Relaxed structures from a DFT study of interstitial H in amorphous InGaZnO4

They can include metastable forms and reference structures, such as a clean host or a free molecule. Learned potentials proposed many of the starting structures, and made any amorphous part.

A periodic cell (24 Ga, 24 In, 96 O and 24 Zn atoms), relaxed in r2SCAN:
168
Lattice="12.747 0 0 0 12.747 0 0 0 12.747" pbc="T T T"
In 8.705 1.82 0.107
O 6.815 2.941 0.081
O 10.011 3.438 0.195
O 3.804 7.017 0.239
In 7.033 10.172 0.17
O 8.25 12.294 0.242
O 6.774 5.751 0.325
O 10.394 6.941 0.265
Zn 5.097 2.029 0.501
O 5.978 8.376 0.591
Ga 9.995 11.513 0.553
O 11.276 0.11 0.675
O 9.044 9.644 0.673
In 3.351 11.598 0.686
In 0.093 3.172 0.763
O 0.949 6.84 1.067
O 1.525 12.611 1.102
Zn 3.895 8.665 1.384
O 12.537 10.293 1.404
O 3.963 0.809 1.552
Zn 3.322 4.001 1.681
Zn 6.688 4.291 1.802
Zn 6.878 7.134 1.753
Zn 10.094 3.982 2.028
O 1.731 2.921 2.103
O 5.045 3.278 2.108
Ga 10.319 6.949 2.089
Zn 12.44 12.204 2.143
O 8.218 1.725 2.167
O 11.551 2.693 2.347
Ga 2.177 1.143 2.358
O 3.889 10.43 2.431
O 7.023 10.403 2.373
O 9.651 11.479 2.512
In 7.788 12.493 2.47
O 11.249 5.483 2.601
O 8.526 7.289 2.703
In 8.953 9.424 2.847
O 8.328 4.416 2.885
O 10.913 8.469 2.933
O 2.795 5.253 3.11
In 1.495 6.935 3.056
O 3.488 7.768 3.089
Ga 12.371 9.555 3.07
O 6.156 6.055 3.248
Zn 5.055 1.641 3.253
Ga 5.466 10.7 3.339
O 0.591 0.818 3.422
O 5.911 12.508 3.599
Ga 4.387 6.187 3.847
O 11.979 11.128 3.934
O 3.204 1.645 4.04
Ga 11.943 2.137 4.045
O 1.094 8.847 3.957
In 8.401 2.58 4.111
Ga 8.001 5.904 4.164
Zn 3.059 9.522 4.224
In 2.325 3.633 4.489
O 8.368 0.328 4.588
In 10.072 11.763 4.632
In 11.434 5.244 4.666
O 6.399 2.085 4.827
O 10.266 3.326 4.779
O 5.138 9.66 4.791
O 0.264 3.446 4.947
O 0.548 6.285 4.859
O 8.973 9.864 4.866
Zn 0.436 12.313 4.886
O 4.234 4.427 4.975
O 9.689 6.382 4.96
O 2.387 11.529 4.988
O 11.268 0.79 5.122
Ga 6.64 0.253 5.401
Ga 3.213 0.377 5.409
O 7.634 4.55 5.512
O 4.402 7.066 5.496
Zn 5.845 3.717 5.684
O 7.346 7.227 5.837
Ga 5.758 8.27 5.846
In 9.485 8.182 6.05
In 0.582 7.949 6.093
O 11.538 8.933 6.105
O 4.859 12.711 6.059
Zn 9.639 3.851 6.619
Zn 3.785 5.603 6.588
O 2.284 9.079 6.598
O 2.267 1.286 6.694
O 2.161 4.207 6.736
O 11.499 4.891 6.836
Zn 1.89 10.915 6.802
O 10.142 11.693 6.76
O 0.188 11.989 6.798
Ga 0.292 3.787 6.925
Ga 7.295 5.688 7.082
Zn 11.709 10.515 7.12
O 7.132 12.245 7.114
In 10.886 0.881 7.252
O 5.585 4.9 7.358
O 9.298 2.129 7.535
O 12.579 2.115 7.58
O 5.553 8.851 7.581
Ga 8.6 11.325 7.713
O 8.413 9.483 7.815
O 10.147 7.222 7.942
Ga 1.011 0.541 8.006
In 3.087 2.749 8.027
O 8.651 4.766 8.047
In 5.216 12.362 8.066
O 3.431 6.784 8.229
O 0.352 7.184 8.248
In 3.615 8.908 8.243
O 4.781 1.673 8.418
Ga 11.604 5.981 8.414
O 2.209 11.879 8.463
O 0.302 4.452 8.842
O 7.015 6.763 8.772
Zn 9.991 8.961 8.899
O 11.654 9.95 9.025
O 11.968 0.298 9.2
In 1.821 5.802 9.174
In 5.114 5.879 9.196
O 4.606 10.718 9.218
In 6.845 8.877 9.311
O 9.383 11.734 9.333
O 1.775 1.741 9.385
In 8.738 2.868 9.414
O 3.395 4.344 9.391
In 8.938 6.294 9.572
Zn 0.264 8.584 9.719
O 2.163 9.335 9.761
In 12.585 2.506 9.877
O 6.703 3.311 9.965
Ga 11.238 11.523 10.034
O 6.118 0.131 10.097
Ga 5.588 1.903 10.068
O 10.71 3.172 10.12
O 10.956 5.968 10.181
Ga 2.067 11.177 10.152
O 8.854 8.276 10.386
O 5.079 7.874 10.527
Zn 8.091 12.263 10.688
O 6.931 10.435 10.773
O 8.623 1.357 10.869
Ga 5.177 11.435 10.864
O 8.651 4.772 10.985
O 1.929 6.798 10.975
O 0.462 11.317 11.093
Zn 2.502 1.279 11.166
O 5.309 5.233 11.159
O 3.234 12.171 11.217
Zn 3.726 4.023 11.256
Zn 3.195 8.389 11.258
O 4.284 2.149 11.425
Ga 10.565 4.466 11.455
O 12.317 8.407 11.533
Ga 6.962 4.356 11.63
O 10.515 10.841 11.608
O 0.667 1.887 11.844
In 10.218 8.73 11.926
O 12.325 4.679 12.188
Ga 5.474 6.897 12.177
Zn 0.125 0.041 12.333
Zn 12.258 6.617 12.419
Zn 0.657 9.734 12.561
O 2.566 4.373 12.697
Ga 2.209 6.157 12.681
O 2.655 9.628 12.703
O 5.304 11.34 12.687

A periodic cell (24 Ga, 1 H, 24 In, 96 O and 24 Zn atoms, charge +1), relaxed in r2SCAN:
169
Lattice="12.747 0 0 0 12.747 0 0 0 12.747" pbc="T T T"
O 6.784 2.946 0.022
O 2.631 4.335 0.011
In 8.684 1.822 0.107
O 9.893 3.504 0.225
In 7.052 10.163 0.152
O 8.254 12.261 0.238
O 6.786 5.733 0.289
O 10.422 6.928 0.285
O 3.819 6.985 0.289
Zn 5.089 2.046 0.478
O 5.995 8.364 0.56
Ga 10.01 11.499 0.552
O 11.28 0.112 0.674
O 9.055 9.615 0.676
In 3.354 11.611 0.661
In 0.21 3.209 0.79
O 0.994 6.69 1.13
O 1.531 12.611 1.12
Zn 3.892 8.698 1.332
O 12.539 10.298 1.408
O 3.984 0.813 1.504
Zn 6.75 4.248 1.745
Zn 7 7.132 1.651
Zn 3.406 4.044 1.76
Zn 10.139 3.999 2.037
O 8.145 1.704 2.145
Ga 10.363 6.955 2.103
O 1.807 2.964 2.212
O 5.106 3.264 2.154
Zn 12.44 12.212 2.151
O 11.61 2.724 2.339
Ga 2.205 1.13 2.351
O 3.882 10.438 2.43
O 7.026 10.357 2.366
O 9.663 11.466 2.507
In 7.789 12.454 2.461
O 11.28 5.491 2.637
O 8.568 7.27 2.702
In 8.969 9.414 2.849
O 8.342 4.395 2.894
O 10.931 8.468 2.965
In 1.521 6.862 3.112
O 3.454 7.801 3.057
Ga 12.387 9.557 3.072
Zn 5.108 1.562 3.206
O 6.204 6.101 3.178
Ga 5.477 10.629 3.345
O 0.606 0.847 3.43
O 3.036 5.185 3.404
O 5.922 12.438 3.612
Ga 4.489 6.416 3.707
O 1.099 8.82 3.944
O 11.998 11.135 3.936
O 3.256 1.535 3.981
Ga 11.948 2.148 4.051
In 8.408 2.544 4.085
Ga 8.002 5.889 4.135
Zn 2.953 9.654 4.163
In 2.307 3.432 4.498
O 8.381 0.307 4.571
In 10.082 11.752 4.632
In 11.415 5.26 4.696
O 5.095 9.519 4.744
O 6.423 2.049 4.798
O 10.252 3.33 4.783
O 0.544 6.285 4.883
O 8.97 9.861 4.865
Zn 0.409 12.354 4.905
O 0.274 3.44 5.003
O 9.651 6.361 4.999
O 2.36 11.514 5
O 11.269 0.797 5.122
Ga 6.651 0.224 5.395
Ga 3.224 0.349 5.409
O 7.476 4.599 5.487
O 4.592 6.76 5.514
Zn 5.798 3.643 5.692
O 3.926 3.742 5.852
O 7.366 7.255 5.877
Ga 5.755 8.221 5.874
O 4.858 12.657 6.049
In 0.544 7.94 6.135
In 9.477 8.193 6.068
O 11.523 8.95 6.119
Zn 3.429 5.634 6.487
O 2.231 1.36 6.594
Zn 9.683 3.808 6.647
O 2.247 9.081 6.605
Zn 1.842 10.916 6.819
O 10.142 11.687 6.761
O 0.178 12.032 6.824
O 11.434 4.931 6.856
Ga 0.183 3.826 6.997
O 1.88 4.556 7.058
Ga 7.382 5.711 7.071
Zn 11.711 10.527 7.145
O 7.131 12.251 7.114
In 10.903 0.853 7.279
O 9.314 2.113 7.56
O 12.55 2.132 7.596
O 5.506 8.816 7.58
O 5.825 4.641 7.653
Ga 8.6 11.344 7.723
In 3.174 2.875 7.826
O 8.398 9.503 7.826
Ga 1.063 0.623 7.979
O 8.696 4.779 8.031
O 10.122 7.24 7.983
In 5.202 12.363 8.063
O 3.387 6.814 8.152
In 3.574 8.946 8.248
O 0.312 7.183 8.274
O 4.749 1.662 8.395
H 6.192 4.021 8.351
O 2.232 11.926 8.445
Ga 11.558 5.984 8.495
O 6.985 6.782 8.749
Zn 9.97 8.985 8.926
O 0.106 4.483 8.984
O 11.648 9.959 9.044
In 1.772 5.722 9.101
O 11.972 0.317 9.238
In 5.025 6.032 9.201
O 4.607 10.7 9.205
O 1.808 1.843 9.309
In 6.837 8.905 9.291
O 9.389 11.75 9.342
In 8.767 2.847 9.441
O 3.435 4.375 9.357
In 8.896 6.312 9.599
Zn 0.245 8.577 9.724
O 6.673 3.3 9.836
O 2.128 9.361 9.76
In 12.584 2.503 9.909
Ga 5.562 1.882 10.038
O 6.097 0.117 10.081
Ga 2.047 11.209 10.133
Ga 11.245 11.537 10.054
O 10.693 3.108 10.23
O 10.888 5.995 10.266
O 8.826 8.288 10.409
O 5.032 7.887 10.522
Zn 8.076 12.249 10.689
O 6.926 10.439 10.759
O 8.539 1.353 10.883
O 8.611 4.723 10.926
O 1.992 6.726 10.944
Ga 5.166 11.422 10.855
Zn 2.533 1.307 11.061
O 5.306 5.251 11.12
O 0.464 11.338 11.106
Zn 3.708 4.031 11.218
Zn 3.144 8.384 11.239
O 3.233 12.182 11.197
O 4.293 2.167 11.399
Ga 10.547 4.466 11.491
Ga 6.931 4.356 11.575
O 12.351 8.383 11.558
O 10.531 10.816 11.615
O 0.731 1.903 11.856
In 10.233 8.705 11.929
O 12.317 4.662 12.228
Ga 5.46 6.888 12.175
Zn 0.137 0.079 12.34
Zn 12.285 6.598 12.446
Zn 0.645 9.774 12.549
Ga 2.241 6.119 12.665
O 2.65 9.622 12.695
O 5.294 11.296 12.675

A periodic cell (24 Ga, 1 H, 24 In, 96 O and 24 Zn atoms, charge +1), relaxed in HSE06:
169
Lattice="12.747 0 0 0 12.747 0 0 0 12.747" pbc="T T T"
O 6.775 2.954 0.013
O 2.679 4.351 0.012
In 8.657 1.835 0.103
In 7.042 10.162 0.145
O 9.871 3.5 0.222
O 3.806 7.023 0.23
O 8.251 12.271 0.237
O 6.766 5.732 0.286
O 10.422 6.959 0.302
Zn 5.071 2.051 0.473
Ga 9.998 11.512 0.542
O 6.002 8.363 0.555
O 11.293 0.089 0.68
O 9.042 9.631 0.665
In 3.362 11.612 0.656
In 0.2 3.189 0.785
O 1.011 6.666 1.148
O 1.551 12.617 1.111
Zn 3.891 8.703 1.323
O 12.589 10.287 1.436
O 3.99 0.803 1.518
Zn 6.739 4.244 1.737
Zn 6.992 7.121 1.653
Zn 3.388 4.042 1.783
Zn 10.138 4.002 2.029
O 8.137 1.692 2.136
O 5.097 3.256 2.144
Ga 10.348 6.966 2.115
Zn 12.458 12.191 2.145
O 1.795 2.953 2.189
Ga 2.209 1.133 2.347
O 11.614 2.727 2.336
O 3.897 10.442 2.43
O 7.028 10.365 2.359
O 9.657 11.465 2.503
In 7.795 12.449 2.458
O 11.247 5.499 2.653
O 8.559 7.285 2.704
In 8.968 9.424 2.839
O 8.326 4.387 2.897
O 3.451 7.781 3.036
O 10.923 8.483 2.955
In 1.523 6.86 3.125
Ga 12.388 9.552 3.088
Zn 5.104 1.561 3.21
O 6.197 6.106 3.191
Ga 5.489 10.629 3.348
O 0.612 0.836 3.421
O 3.031 5.178 3.437
O 5.939 12.435 3.615
Ga 4.484 6.419 3.723
O 1.107 8.815 3.948
O 11.99 11.128 3.945
O 3.247 1.549 3.99
Ga 11.97 2.141 4.037
In 8.418 2.53 4.061
Ga 7.996 5.88 4.134
Zn 2.948 9.673 4.128
In 2.318 3.434 4.536
O 8.389 0.307 4.557
In 10.082 11.753 4.625
In 11.395 5.259 4.699
O 5.104 9.516 4.741
O 6.447 2.054 4.794
O 10.233 3.334 4.78
O 0.509 6.304 4.873
O 8.991 9.857 4.853
Zn 0.408 12.349 4.899
O 0.286 3.429 4.996
O 9.64 6.368 4.992
O 2.372 11.523 5.007
O 11.265 0.805 5.107
Ga 6.662 0.231 5.386
Ga 3.23 0.357 5.415
O 7.469 4.624 5.502
O 4.583 6.775 5.52
Zn 5.817 3.633 5.713
O 3.942 3.73 5.877
O 7.365 7.274 5.901
Ga 5.752 8.227 5.887
O 4.869 12.682 6.05
In 0.536 7.932 6.149
In 9.482 8.192 6.054
O 11.523 8.939 6.137
Zn 3.464 5.616 6.519
O 2.237 1.352 6.608
Zn 9.669 3.808 6.648
O 2.211 9.076 6.655
O 11.438 4.921 6.848
Zn 1.842 10.922 6.817
O 10.136 11.703 6.753
O 0.172 12.03 6.812
Ga 0.184 3.819 6.993
O 1.883 4.534 7.04
Ga 7.392 5.729 7.081
Zn 11.697 10.534 7.143
O 7.137 12.254 7.103
In 10.906 0.86 7.258
O 9.335 2.117 7.58
O 12.549 2.126 7.588
O 5.494 8.807 7.597
O 5.837 4.665 7.676
Ga 8.604 11.35 7.722
In 3.165 2.863 7.841
O 8.397 9.514 7.829
Ga 1.05 0.612 7.98
O 8.696 4.785 8.037
O 10.12 7.228 7.973
In 5.224 12.377 8.055
O 3.389 6.809 8.168
O 0.309 7.166 8.278
In 3.568 8.942 8.259
O 4.74 1.656 8.407
H 6.2 4.044 8.369
Ga 11.557 5.973 8.486
O 2.194 11.916 8.456
O 7 6.793 8.764
Zn 9.972 8.969 8.914
O 0.114 4.471 8.971
O 11.643 9.956 9.04
In 1.769 5.713 9.102
O 11.965 0.311 9.223
In 5.035 6.055 9.201
O 4.592 10.732 9.179
O 1.794 1.839 9.304
O 3.428 4.377 9.346
In 6.852 8.899 9.285
O 9.384 11.753 9.34
In 8.778 2.846 9.45
In 8.907 6.308 9.601
Zn 0.247 8.573 9.732
O 6.686 3.29 9.832
O 2.141 9.355 9.774
In 12.58 2.491 9.894
Ga 5.571 1.88 10.037
Ga 11.238 11.532 10.043
O 6.101 0.115 10.078
Ga 2.047 11.202 10.14
O 10.701 3.091 10.241
O 10.886 5.965 10.25
O 8.852 8.279 10.41
O 5.042 7.889 10.513
Zn 8.075 12.258 10.686
O 6.914 10.421 10.751
Ga 5.164 11.418 10.837
O 8.532 1.366 10.889
O 8.613 4.726 10.924
O 1.964 6.707 10.944
Zn 2.534 1.305 11.05
O 5.325 5.261 11.097
O 0.465 11.337 11.105
Zn 3.732 4.041 11.205
O 3.232 12.181 11.194
Zn 3.137 8.366 11.253
O 4.296 2.169 11.389
Ga 10.551 4.451 11.491
Ga 6.935 4.358 11.565
O 12.341 8.385 11.565
O 10.531 10.821 11.613
O 0.718 1.908 11.846
In 10.232 8.717 11.935
Ga 5.466 6.897 12.163
Zn 0.143 0.077 12.34
O 12.299 4.661 12.263
Zn 12.278 6.603 12.48
Zn 0.645 9.779 12.55
Ga 2.241 6.113 12.662
O 2.654 9.639 12.697
O 5.289 11.287 12.655

A periodic cell (24 Ga, 1 H, 24 In, 96 O and 24 Zn atoms, charge +1), relaxed in r2SCAN:
169
Lattice="12.747 0 0 0 12.747 0 0 0 12.747" pbc="T T T"
In 8.452 1.853 0.018
O 2.573 4.291 0.038
O 6.698 3.063 0.058
In 6.989 10.204 0.125
O 8.371 12.441 0.086
O 9.79 3.384 0.199
O 6.797 5.846 0.278
O 3.776 7.003 0.313
O 10.37 6.952 0.316
Zn 5.053 2.056 0.471
Ga 10.044 11.589 0.527
O 5.929 8.445 0.637
O 11.391 0.094 0.671
O 8.989 9.709 0.654
In 3.376 11.645 0.657
In 0.302 3.186 0.777
O 0.969 6.627 1.133
O 1.569 12.643 1.14
Zn 3.874 8.736 1.33
O 12.646 10.276 1.449
O 4.013 0.834 1.536
Zn 6.955 7.194 1.691
Zn 3.408 4.091 1.788
Zn 6.708 4.314 1.769
Zn 10.166 3.956 1.977
O 7.946 1.758 2.138
Ga 10.32 6.966 2.136
O 5.09 3.296 2.181
Zn 12.507 12.191 2.158
O 11.669 2.727 2.317
O 1.85 2.961 2.274
O 7.022 10.501 2.331
Ga 2.248 1.12 2.411
O 3.893 10.498 2.416
O 9.663 11.541 2.474
In 7.795 12.522 2.517
O 11.225 5.484 2.622
O 8.533 7.339 2.723
O 8.35 4.444 2.835
In 8.969 9.481 2.826
O 10.913 8.512 2.925
O 3.442 7.87 3.049
In 1.52 6.879 3.109
Ga 12.4 9.551 3.107
O 6.187 6.124 3.211
Zn 5.123 1.629 3.259
Ga 5.472 10.714 3.331
O 3.041 5.249 3.404
O 0.634 0.831 3.462
Ga 4.473 6.492 3.74
O 5.901 12.488 3.731
O 12.008 11.142 3.945
O 3.285 1.486 4.038
Ga 11.953 2.147 4.047
O 1.104 8.818 3.997
In 8.35 2.637 4.077
Ga 8.025 5.895 4.12
Zn 2.974 9.656 4.146
In 2.308 3.456 4.484
O 8.414 0.363 4.573
In 10.106 11.786 4.642
O 10.263 3.318 4.724
In 11.41 5.24 4.681
O 5.135 9.637 4.753
O 6.43 2.061 4.902
O 0.505 6.28 4.85
O 8.997 9.896 4.854
Zn 0.44 12.35 4.933
O 0.279 3.434 5.009
O 9.671 6.404 4.968
O 2.458 11.462 5.065
O 11.295 0.804 5.15
Ga 6.699 0.243 5.445
Ga 3.272 0.319 5.48
O 7.622 4.561 5.467
O 4.485 7.001 5.505
O 3.89 3.683 5.805
O 7.36 7.329 5.895
Ga 5.765 8.327 5.881
Zn 5.834 3.513 5.987
In 9.498 8.208 6.066
O 11.544 8.917 6.136
In 0.567 7.883 6.164
O 4.895 0.043 6.311
O 2.23 1.299 6.639
Zn 9.594 3.853 6.571
Zn 3.751 5.567 6.557
O 2.261 8.986 6.723
O 10.197 11.689 6.779
O 0.23 11.964 6.814
O 11.414 4.892 6.857
Zn 1.884 10.83 6.864
Ga 0.191 3.811 6.994
Ga 7.326 5.759 7.019
O 7.202 12.03 7.012
O 1.885 4.574 7.09
O 5.652 4.989 7.248
Zn 11.75 10.499 7.15
In 10.863 0.894 7.3
O 9.254 2.152 7.532
O 5.521 9.185 7.533
H 5.092 1.324 7.562
O 12.543 2.116 7.601
In 3.106 2.866 7.801
Ga 8.703 11.305 7.779
O 8.428 9.487 7.921
In 5.357 11.478 7.86
Ga 1.047 0.55 8.009
O 8.632 4.81 8.017
O 10.134 7.212 7.996
O 5.103 2.146 8.09
O 3.564 6.662 8.289
O 0.32 7.112 8.293
In 3.579 8.716 8.364
Ga 11.561 5.926 8.498
O 2.227 11.866 8.473
O 6.949 6.781 8.801
O 0.096 4.43 9.017
Zn 10.006 8.924 8.961
In 1.817 5.659 9.098
O 11.653 9.928 9.057
O 12.036 0.292 9.224
In 5.201 5.522 9.199
O 1.822 1.806 9.281
In 8.624 2.991 9.355
O 3.405 4.226 9.415
In 6.831 8.83 9.436
O 4.399 10.465 9.416
O 9.457 11.913 9.354
O 5.717 0.024 9.601
In 8.885 6.308 9.599
O 6.509 3.604 9.827
Zn 0.226 8.485 9.761
O 2.058 9.257 9.802
In 12.55 2.47 9.901
Ga 5.836 1.855 9.959
Ga 2.087 11.108 10.134
Ga 11.358 11.507 10.085
O 10.854 5.88 10.249
O 10.562 2.908 10.269
O 8.822 8.274 10.456
O 5.103 7.983 10.622
O 7.753 1.459 10.674
O 6.934 10.562 10.72
Zn 8.114 12.251 10.68
Ga 5.082 11.524 10.817
O 8.584 4.71 10.942
O 1.968 6.69 10.943
Zn 2.609 1.288 10.976
O 0.472 11.305 11.099
O 3.187 12.165 11.227
O 4.428 2.067 11.3
Zn 3.701 3.901 11.282
O 5.157 5.279 11.261
Zn 3.162 8.361 11.261
Ga 10.493 4.351 11.473
Ga 6.866 4.453 11.605
O 12.316 8.344 11.596
O 10.535 10.825 11.613
O 0.779 1.907 11.819
In 10.216 8.731 11.982
Ga 5.425 6.951 12.193
Zn 0.236 0.074 12.332
O 12.213 4.602 12.27
Zn 12.219 6.543 12.491
Zn 0.657 9.735 12.554
O 5.351 11.485 12.635
Ga 2.229 6.098 12.655
O 2.673 9.652 12.687

A periodic cell (24 Ga, 1 H, 24 In, 96 O and 24 Zn atoms, charge +1), relaxed in HSE06:
169
Lattice="12.747 0 0 0 12.747 0 0 0 12.747" pbc="T T T"
In 8.446 1.855 0.017
O 6.699 3.061 0.048
O 2.61 4.306 0.036
In 6.979 10.195 0.126
O 8.377 12.458 0.08
O 9.78 3.378 0.193
O 6.781 5.838 0.275
O 3.769 7.032 0.258
O 10.371 6.982 0.332
Zn 5.046 2.053 0.466
Ga 10.034 11.601 0.518
O 5.936 8.439 0.638
O 8.978 9.719 0.645
O 11.398 0.077 0.678
In 3.38 11.643 0.656
In 0.291 3.173 0.773
O 0.986 6.614 1.149
O 1.586 12.651 1.132
Zn 3.879 8.739 1.322
O 4.02 0.822 1.546
O 12.693 10.271 1.476
Zn 6.952 7.177 1.691
Zn 3.4 4.094 1.801
Zn 6.705 4.301 1.754
Zn 10.167 3.958 1.967
O 7.947 1.745 2.138
Ga 10.31 6.978 2.147
O 5.084 3.286 2.168
Zn 12.522 12.178 2.154
O 11.676 2.734 2.318
O 1.844 2.953 2.26
O 7.026 10.512 2.327
Ga 2.254 1.121 2.407
O 3.906 10.501 2.418
O 9.657 11.54 2.472
In 7.803 12.52 2.525
O 11.197 5.492 2.637
O 8.528 7.352 2.724
O 8.337 4.436 2.838
In 8.972 9.49 2.816
O 10.91 8.527 2.915
O 3.437 7.855 3.03
In 1.521 6.879 3.119
Ga 12.401 9.55 3.119
O 6.18 6.131 3.223
Zn 5.12 1.62 3.257
Ga 5.482 10.712 3.336
O 3.036 5.247 3.421
O 0.641 0.826 3.457
Ga 4.469 6.499 3.749
O 5.912 12.482 3.74
O 3.281 1.49 4.045
Ga 11.973 2.144 4.039
O 1.11 8.815 3.997
O 12 11.139 3.952
In 8.356 2.628 4.063
Ga 8.019 5.888 4.114
Zn 2.97 9.671 4.117
In 2.315 3.45 4.488
O 8.417 0.358 4.568
In 10.106 11.787 4.638
O 10.246 3.325 4.726
In 11.394 5.242 4.684
O 5.145 9.624 4.741
O 0.478 6.3 4.845
O 9.02 9.889 4.841
O 6.448 2.063 4.899
Zn 0.441 12.344 4.928
O 0.294 3.427 5.005
O 9.659 6.406 4.963
O 11.29 0.811 5.136
O 2.469 11.472 5.074
Ga 6.704 0.248 5.445
Ga 3.281 0.327 5.492
O 7.605 4.577 5.465
O 4.482 7.006 5.508
O 3.887 3.687 5.809
Zn 5.833 3.551 5.937
O 7.358 7.341 5.915
Ga 5.764 8.33 5.891
In 9.501 8.204 6.053
In 0.556 7.88 6.177
O 11.542 8.91 6.155
O 4.904 0.045 6.323
Zn 9.594 3.848 6.579
Zn 3.752 5.573 6.57
O 2.24 1.298 6.652
O 11.421 4.886 6.85
O 2.226 8.982 6.764
O 10.191 11.706 6.773
O 0.226 11.966 6.808
Zn 1.886 10.837 6.864
Ga 0.195 3.809 6.992
Ga 7.327 5.766 7.023
O 7.208 12.028 7.008
O 1.887 4.568 7.093
Zn 11.738 10.508 7.153
In 10.871 0.9 7.281
O 5.653 4.998 7.25
O 5.515 9.188 7.54
H 5.069 1.317 7.584
O 12.544 2.113 7.593
O 9.277 2.153 7.554
In 3.097 2.869 7.81
Ga 8.707 11.304 7.777
O 8.427 9.492 7.922
In 5.38 11.487 7.867
Ga 1.04 0.548 8.009
O 8.624 4.806 8.016
O 10.13 7.198 7.985
O 5.055 2.119 8.136
O 3.562 6.671 8.306
O 0.316 7.101 8.297
In 3.58 8.722 8.367
Ga 11.562 5.917 8.493
O 2.197 11.864 8.484
O 6.957 6.778 8.812
Zn 10.006 8.909 8.947
O 0.102 4.421 9.009
In 1.814 5.657 9.1
O 11.648 9.926 9.057
O 12.022 0.29 9.215
In 5.203 5.525 9.186
O 1.807 1.81 9.281
In 8.633 2.989 9.364
O 3.402 4.239 9.407
In 6.847 8.819 9.437
O 4.386 10.492 9.391
O 9.447 11.893 9.36
O 5.761 0.011 9.624
In 8.892 6.298 9.592
O 6.519 3.59 9.824
Zn 0.235 8.484 9.77
O 2.073 9.256 9.816
In 12.546 2.464 9.887
Ga 5.838 1.851 9.967
Ga 2.086 11.106 10.14
Ga 11.345 11.503 10.076
O 10.848 5.857 10.233
O 10.572 2.907 10.27
O 8.841 8.259 10.451
O 5.121 8.002 10.618
O 7.768 1.471 10.679
O 6.927 10.536 10.727
Zn 8.095 12.254 10.672
Ga 5.08 11.508 10.812
O 8.585 4.712 10.937
O 1.941 6.677 10.943
Zn 2.608 1.285 10.965
O 0.473 11.309 11.097
O 5.183 5.293 11.233
O 3.191 12.164 11.225
O 4.425 2.073 11.299
Zn 3.724 3.918 11.271
Zn 3.161 8.352 11.272
Ga 10.497 4.342 11.471
Ga 6.872 4.447 11.593
O 12.306 8.35 11.602
O 10.544 10.824 11.619
O 0.762 1.916 11.815
In 10.21 8.739 11.982
Ga 5.435 6.96 12.178
Zn 0.237 0.076 12.332
O 12.196 4.604 12.302
Zn 12.215 6.553 12.521
Zn 0.653 9.744 12.554
O 5.343 11.464 12.627
Ga 2.228 6.096 12.651
O 2.677 9.668 12.691
